Relaxed surfaces of TiPtSi (Pnma)

Miller indices refer to the conventional cell with roughly a = 6.4 Å, b = 3.8 Å, c = 7.3 Å. A slab's termination, or an adsorbate's site, needn't be the most stable one. Unless it was free, the lattice is the bulk crystal's, which may come from another functional.

A (112) slab (16 Pt, 16 Si and 16 Ti atoms), relaxed in r2SCAN:
48
Lattice="7.398 0 0 -3.5097 9.8172 0 0 0 23.3083" pbc="T T F"
Si -0.76 4.643 7.324
Si 2.271 2.109 7.466
Pt 0.703 6.587 7.588
Ti 4.244 3.914 7.854
Ti 2.694 8.802 8.022
Pt -2.097 9.802 8.021
Pt 4.368 1.102 8.078
Ti -0.51 2.118 8.256
Si 0.054 8.682 8.329
Si 2.96 6.138 8.358
Ti -1.965 6.774 8.386
Pt 1.496 4.079 8.485
Pt -1.069 4.495 9.792
Si 4.823 2.558 9.9
Si 0.104 0.054 9.96
Ti 2.269 1.761 10.217
Ti 0.836 6.638 10.199
Pt 3.55 7.505 10.348
Pt -1.21 8.709 10.479
Ti 1.444 9.647 10.581
Ti 3.522 4.717 10.674
Si 1.047 3.996 10.925
Pt -0.44 2.057 11.097
Si -1.698 6.409 11.06
Pt 4.329 2.263 12.211
Si 2.076 7.729 12.248
Si 2.841 0.324 12.383
Ti -3.144 9.42 12.634
Ti -1.066 4.491 12.727
Pt 1.589 5.428 12.829
Pt 4.226 6.633 12.96
Ti 1.62 2.559 13.091
Ti -0.458 7.5 13.109
Si 3.785 4.267 13.348
Si 6.463 1.762 13.408
Pt 1.448 9.642 13.516
Pt 2.393 0.241 14.823
Ti 2.344 7.364 14.922
Si -2.581 8 14.95
Si 0.325 5.456 14.979
Ti 4.398 2.202 15.053
Pt -0.48 3.218 15.23
Pt 2.476 4.335 15.287
Ti 5.083 5.336 15.287
Ti 7.042 0.407 15.454
Pt -0.324 7.551 15.721
Si 1.617 2.212 15.842
Si 1.138 9.494 15.984

A (112) slab with H added as an adsorbate (1 H, 16 Pt, 16 Si and 16 Ti atoms), relaxed in r2SCAN with the first 24 atoms held:
49
Lattice="7.398 0 0 -3.5097 9.8172 0 0 0 23.3083" pbc="T T F"
Si -0.76 4.643 6.074
Si 2.271 2.109 6.216
Pt 0.703 6.587 6.338
Ti 4.244 3.914 6.604
Pt 4.368 1.102 6.828
Ti 2.694 8.802 6.772
Pt -2.097 9.802 6.771
Ti -0.51 2.118 7.006
Si 2.96 6.138 7.108
Ti -1.965 6.774 7.136
Si 0.054 8.682 7.079
Pt 1.496 4.079 7.235
Pt -1.069 4.495 8.542
Si 0.104 0.054 8.71
Si 4.823 2.558 8.65
Ti 0.836 6.638 8.949
Ti 2.269 1.761 8.967
Pt 3.55 7.505 9.098
Pt -1.21 8.709 9.229
Ti 1.444 9.647 9.331
Ti 3.522 4.717 9.424
Si 1.047 3.996 9.675
Pt -0.44 2.057 9.847
Si -1.698 6.409 9.81
Pt 4.327 2.272 10.963
Si 2.078 7.73 11.007
Si 2.839 0.333 11.13
Ti -3.151 9.424 11.375
Ti -1.086 4.486 11.461
Pt 1.595 5.422 11.578
Pt 4.221 6.63 11.71
Ti 1.611 2.573 11.875
Ti -0.452 7.503 11.851
Si 3.773 4.264 12.11
Si 6.469 1.77 12.162
Pt 1.445 9.65 12.259
Pt 2.391 0.243 13.568
Si 0.28 5.449 13.658
Ti 2.363 7.338 13.702
Si -2.578 8.017 13.682
Ti 4.394 2.187 13.795
Pt -0.521 3.22 14.001
Ti 5.09 5.362 14.033
Pt 2.444 4.303 14.069
Ti 7.031 0.401 14.203
Pt -0.331 7.54 14.456
Si 1.568 2.187 14.597
Si 1.13 9.474 14.719
H 3.184 5.714 14.843

A (112) slab with H added as an adsorbate (1 H, 16 Pt, 16 Si and 16 Ti atoms), relaxed in r2SCAN with the first 24 atoms held:
49
Lattice="7.398 0 0 -3.5097 9.8172 0 0 0 23.3083" pbc="T T F"
Si -0.76 4.643 6.074
Si 2.271 2.109 6.216
Pt 0.703 6.587 6.338
Ti 4.244 3.914 6.604
Pt 4.368 1.102 6.828
Ti 2.694 8.802 6.772
Pt -2.097 9.802 6.771
Ti -0.51 2.118 7.006
Si 2.96 6.138 7.108
Ti -1.965 6.774 7.136
Si 0.054 8.682 7.079
Pt 1.496 4.079 7.235
Pt -1.069 4.495 8.542
Si 0.104 0.054 8.71
Si 4.823 2.558 8.65
Ti 0.836 6.638 8.949
Ti 2.269 1.761 8.967
Pt 3.55 7.505 9.098
Pt -1.21 8.709 9.229
Ti 1.444 9.647 9.331
Ti 3.522 4.717 9.424
Si 1.047 3.996 9.675
Pt -0.44 2.057 9.847
Si -1.698 6.409 9.81
Pt 4.327 2.27 10.965
Si 2.082 7.736 10.996
Si 2.843 0.336 11.128
Ti -3.145 9.429 11.388
Ti -1.064 4.482 11.471
Pt 1.601 5.432 11.561
Pt 4.233 6.623 11.712
Ti -0.446 7.511 11.843
Ti 1.603 2.573 11.864
Si 3.783 4.261 12.116
Si 6.461 1.773 12.166
Pt 1.452 9.648 12.266
Pt 2.404 0.227 13.563
Si 0.317 5.469 13.674
Ti 2.359 7.36 13.674
Si -2.571 7.994 13.693
Ti 4.393 2.213 13.819
Pt -0.368 3.169 14.017
Pt 2.459 4.38 14.048
Ti 5.088 5.347 14.034
Ti 7.057 0.38 14.196
Pt -0.321 7.546 14.469
Si 1.734 2.214 14.585
Si 1.158 9.485 14.729
H 5.519 3.553 14.892

A (112) slab with H added as an adsorbate (1 H, 16 Pt, 16 Si and 16 Ti atoms), relaxed in r2SCAN with the first 24 atoms held:
49
Lattice="7.398 0 0 -3.5097 9.8172 0 0 0 23.3083" pbc="T T F"
Si -0.76 4.643 6.074
Si 2.271 2.109 6.216
Pt 0.703 6.587 6.338
Ti 4.244 3.914 6.604
Pt 4.368 1.102 6.828
Ti 2.694 8.802 6.772
Pt -2.097 9.802 6.771
Ti -0.51 2.118 7.006
Si 2.96 6.138 7.108
Ti -1.965 6.774 7.136
Si 0.054 8.682 7.079
Pt 1.496 4.079 7.235
Pt -1.069 4.495 8.542
Si 0.104 0.054 8.71
Si 4.823 2.558 8.65
Ti 0.836 6.638 8.949
Ti 2.269 1.761 8.967
Pt 3.55 7.505 9.098
Pt -1.21 8.709 9.229
Ti 1.444 9.647 9.331
Ti 3.522 4.717 9.424
Si 1.047 3.996 9.675
Pt -0.44 2.057 9.847
Si -1.698 6.409 9.81
Pt 4.316 2.267 10.958
Si 2.078 7.727 10.995
Si 2.83 0.332 11.138
Ti -3.149 9.415 11.386
Ti -1.064 4.487 11.462
Pt 1.573 5.437 11.568
Pt 4.236 6.622 11.711
Ti 1.589 2.548 11.919
Ti -0.459 7.515 11.856
Si 6.454 1.775 12.15
Si 3.768 4.264 12.1
Pt 1.45 9.646 12.259
Pt 2.385 0.265 13.579
Ti 2.338 7.362 13.656
Si -2.578 8.002 13.695
Ti 4.414 2.201 13.798
Si 0.345 5.427 13.766
Pt -0.447 3.197 13.991
Pt 2.472 4.298 14.045
Ti 5.089 5.317 14.029
Ti 7.032 0.413 14.178
Pt -0.326 7.535 14.466
Si 1.107 9.504 14.725
Si 1.662 2.187 14.863
H 1.822 2.029 16.344

A (112) slab with N added as an adsorbate (1 N, 16 Pt, 16 Si and 16 Ti atoms), relaxed in r2SCAN with the first 24 atoms held:
49
Lattice="7.398 0 0 -3.5097 9.8172 0 0 0 23.3083" pbc="T T F"
Si -0.76 4.643 6.074
Si 2.271 2.109 6.216
Pt 0.703 6.587 6.338
Ti 4.244 3.914 6.604
Pt 4.368 1.102 6.828
Ti 2.694 8.802 6.772
Pt -2.097 9.802 6.771
Ti -0.51 2.118 7.006
Si 2.96 6.138 7.108
Ti -1.965 6.774 7.136
Si 0.054 8.682 7.079
Pt 1.496 4.079 7.235
Pt -1.069 4.495 8.542
Si 0.104 0.054 8.71
Si 4.823 2.558 8.65
Ti 0.836 6.638 8.949
Ti 2.269 1.761 8.967
Pt 3.55 7.505 9.098
Pt -1.21 8.709 9.229
Ti 1.444 9.647 9.331
Ti 3.522 4.717 9.424
Si 1.047 3.996 9.675
Pt -0.44 2.057 9.847
Si -1.698 6.409 9.81
Pt 4.334 2.281 10.965
Si 2.075 7.718 10.993
Si 2.847 0.324 11.123
Ti -3.163 9.425 11.368
Ti -1.07 4.498 11.478
Pt 1.607 5.423 11.571
Pt 4.229 6.638 11.706
Ti 1.635 2.547 11.822
Ti -0.463 7.491 11.857
Si 3.796 4.257 12.124
Si 6.434 1.752 12.17
Pt 1.442 9.615 12.262
Pt 2.384 0.207 13.533
Si 0.356 5.497 13.704
Ti 2.357 7.342 13.676
Si -2.625 8.045 13.708
Pt -0.358 3.278 13.905
Ti 4.494 2.147 13.997
Pt 2.49 4.311 14.047
Ti 5.102 5.385 14.006
Ti 6.939 0.461 14.325
Pt -0.446 7.483 14.536
Si 1.668 2.166 14.573
Si 1.027 9.325 14.71
N 5.308 0.995 15.26

A (112) slab with N added as an adsorbate (1 N, 16 Pt, 16 Si and 16 Ti atoms), relaxed in r2SCAN with the first 24 atoms held:
49
Lattice="7.398 0 0 -3.5097 9.8172 0 0 0 23.3083" pbc="T T F"
Si -0.76 4.643 6.074
Si 2.271 2.109 6.216
Pt 0.703 6.587 6.338
Ti 4.244 3.914 6.604
Pt 4.368 1.102 6.828
Ti 2.694 8.802 6.772
Pt -2.097 9.802 6.771
Ti -0.51 2.118 7.006
Si 2.96 6.138 7.108
Ti -1.965 6.774 7.136
Si 0.054 8.682 7.079
Pt 1.496 4.079 7.235
Pt -1.069 4.495 8.542
Si 0.104 0.054 8.71
Si 4.823 2.558 8.65
Ti 0.836 6.638 8.949
Ti 2.269 1.761 8.967
Pt 3.55 7.505 9.098
Pt -1.21 8.709 9.229
Ti 1.444 9.647 9.331
Ti 3.522 4.717 9.424
Si 1.047 3.996 9.675
Pt -0.44 2.057 9.847
Si -1.698 6.409 9.81
Pt 4.333 2.287 10.958
Si 2.095 7.717 11.033
Si 2.86 0.335 11.112
Ti -3.147 9.437 11.35
Ti -1.09 4.467 11.453
Pt 1.595 5.419 11.575
Pt 4.221 6.615 11.723
Ti -0.434 7.495 11.838
Ti 1.619 2.557 11.858
Si 3.744 4.26 12.134
Si 6.467 1.758 12.164
Pt 1.461 9.643 12.243
Pt 2.444 0.261 13.537
Si 0.222 5.441 13.629
Si -2.542 8.111 13.561
Ti 4.415 2.194 13.806
Ti 2.443 7.169 13.915
Pt -0.497 3.211 13.983
Pt 2.364 4.186 14.1
Ti 7.019 0.373 14.228
Ti 4.943 5.501 14.165
Pt -0.354 7.532 14.443
Si 1.543 2.111 14.644
Si 1.138 9.449 14.703
N 3.336 5.929 14.958
